Relaxed surfaces of CuIr2B2 (P-3m1)

Miller indices refer to the conventional cell with roughly a = 2.8 Å, c = 7.8 Å. A slab's termination, or an adsorbate's site, needn't be the most stable one. Unless it was free, the lattice is the bulk crystal's, which may come from another functional.

A (0001) slab with CO added as an adsorbate (B28CCu14Ir28O), relaxed in r2SCAN with the first 35 atoms held:
72
Lattice="-1.4582 7.5772 0 -7.2911 2.5257 0 0 0 27.4557" pbc="T T F"
Cu 0 0 5.971
Cu -4.375 2.526 5.971
Cu -1.458 2.526 5.971
Cu -5.833 5.051 5.971
Cu -2.916 5.051 5.971
Cu -7.291 7.577 5.971
Cu -4.375 7.577 5.971
Ir -2.916 1.684 8
Ir -7.291 4.21 8
Ir -4.375 4.21 8
Ir -1.458 4.21 8
Ir -5.833 6.735 8
Ir -2.916 6.735 8
Ir -7.291 9.261 8
B -1.458 0.842 9.277
B -5.833 3.368 9.277
B -2.916 3.368 9.277
B -7.291 5.893 9.277
B -4.375 5.893 9.277
B -1.458 5.893 9.277
B -5.833 8.419 9.277
B -2.916 1.684 10.152
B -7.291 4.21 10.152
B -4.375 4.21 10.152
B -1.458 4.21 10.152
B -5.833 6.735 10.152
B -2.916 6.735 10.152
B -7.291 9.261 10.152
Ir -1.458 0.842 11.431
Ir -5.833 3.368 11.431
Ir -2.916 3.368 11.431
Ir -7.291 5.893 11.431
Ir -4.375 5.893 11.431
Ir -1.458 5.893 11.431
Ir -5.833 8.419 11.431
Cu -0.004 0.003 13.525
Cu -4.354 2.523 13.53
Cu -1.458 2.52 13.526
Cu -5.844 5.036 13.53
Cu -2.923 5.07 13.53
Cu -7.291 7.577 13.519
Cu -4.369 7.579 13.525
Ir -2.913 1.683 15.629
Ir -7.29 4.209 15.629
Ir -4.372 4.209 15.623
Ir -1.472 4.22 15.603
Ir -5.832 6.716 15.602
Ir -2.915 6.736 15.629
Ir -7.272 9.269 15.602
B -1.456 0.842 16.943
B -5.831 3.365 16.88
B -2.912 3.367 16.88
B -7.282 5.892 16.866
B -4.373 5.896 16.88
B -1.46 5.888 16.866
B -5.833 8.425 16.866
B -2.86 1.66 17.769
B -7.334 4.175 17.769
B -4.373 4.21 17.787
B -1.41 4.166 17.753
B -5.816 6.796 17.752
B -2.92 6.793 17.769
B -7.348 9.242 17.752
Ir -5.847 3.361 18.985
Ir -2.902 3.355 18.985
Ir -7.166 5.842 18.964
Ir -1.561 5.812 18.964
Ir -4.367 5.909 18.985
Ir -5.847 8.549 18.964
Ir -1.453 0.842 19.206
C -1.451 0.838 21.106
O -1.45 0.835 22.25
